Relaxed crystal structures

Tl2TeBr2Cl4 (I4/m), relaxed in r2SCAN+rVV10:
{"group": "I4/m", "cell": {"a": 7.033, "c": 10.692}, "sites": [["Tl", "4d", 0, 0.5, 0.25], ["Te", "2a", 0, 0, 0], ["Br", "4e", 0, 0, 0.2544], ["Cl", "8h", 0.1993, 0.3016, 0]]}

TlTeOF5 (Cm), relaxed in r2SCAN+rVV10:
{"group": "Cm", "cell": {"a": 6.68, "b": 7.859, "c": 4.983, "beta": 100.25}, "sites": [["Tl", "2a", 0, 0, 0], ["Te", "2a", 0.4624, 0, 0.5211], ["O", "2a", 0.2099, 0, 0.5925], ["F", "2a", 0.7241, 0, 0.4317], ["F", "4b", 0.0755, 0.334, 0.7763], ["F", "4b", 0.4088, 0.1683, 0.2475]]}

TlTeO3F3 (R3), relaxed in r2SCAN+rVV10:
{"group": "R3", "cell": {"a": 5.275, "c": 13.746}, "sites": [["Te", "3a", 0, 0, 0], ["Tl", "3a", 0, 0, 0.4623], ["O", "9b", 0.3198, 0.0247, 0.0639], ["F", "9b", 0.2857, 0.2753, 0.907]]}

TlTeBrF6 (R3m), relaxed in r2SCAN+rVV10:
{"group": "R3m", "cell": {"a": 6.919, "c": 12.262}, "sites": [["Tl", "3a", 0, 0, 0], ["Te", "3a", 0, 0, 0.4864], ["Br", "3a", 0, 0, 0.7991], ["F", "9b", 0.1198, 0.8802, 0.5872], ["F", "9b", 0.1513, 0.8487, 0.0986]]}

TlTeBrCl6 (P3m1), relaxed in r2SCAN+rVV10:
{"group": "P3m1", "cell": {"a": 7.654, "c": 6.503}, "sites": [["Tl", "1a", 0, 0, 0], ["Te", "1b", "1/3", "2/3", 0.1042], ["Br", "1a", 0, 0, 0.382], ["Cl", "3d", 0.1663, 0.8337, 0.8196], ["Cl", "3d", 0.4838, 0.5162, 0.2951]]}

LiTlTeCl6 (P312), relaxed in r2SCAN+rVV10:
{"group": "P312", "cell": {"a": 6.596, "c": 6.897}, "sites": [["Tl", "1a", 0, 0, 0], ["Te", "1d", "1/3", "2/3", 0.5], ["Li", "1f", "2/3", "1/3", 0.5], ["Cl", "6l", 0.3693, 0.3693, 0.2868]]}

NaTlTeCl6 (P312), relaxed in r2SCAN+rVV10:
{"group": "P312", "cell": {"a": 6.949, "c": 6.593}, "sites": [["Tl", "1a", 0, 0, 0], ["Te", "1d", "1/3", "2/3", 0.5], ["Na", "1f", "2/3", "1/3", 0.5], ["Cl", "6l", 0.3563, 0.3792, 0.2747]]}

KTlTeCl6 (P312), relaxed in r2SCAN+rVV10:
{"group": "P312", "cell": {"a": 7.438, "c": 6.239}, "sites": [["Tl", "1a", 0, 0, 0], ["Te", "1d", "1/3", "2/3", 0.5], ["K", "1f", "2/3", "1/3", 0.5], ["Cl", "6l", 0.3338, 0.3861, 0.2636]]}

TlAgTeCl6 (P312), relaxed in r2SCAN+rVV10:
{"group": "P312", "cell": {"a": 6.924, "c": 6.567}, "sites": [["Tl", "1a", 0, 0, 0], ["Te", "1d", "1/3", "2/3", 0.5], ["Ag", "1f", "2/3", "1/3", 0.5], ["Cl", "6l", 0.3602, 0.3793, 0.2743]]}

RbTlTeBr6 (F-43m), relaxed in r2SCAN+rVV10:
{"group": "F-43m", "cell": {"a": 10.613}, "sites": [["Te", "4a", 0, 0, 0], ["Tl", "4c", 0.25, 0.25, 0.25], ["Rb", "4d", 0.75, 0.75, 0.75], ["Br", "24f", 0.2544, 0, 0]]}
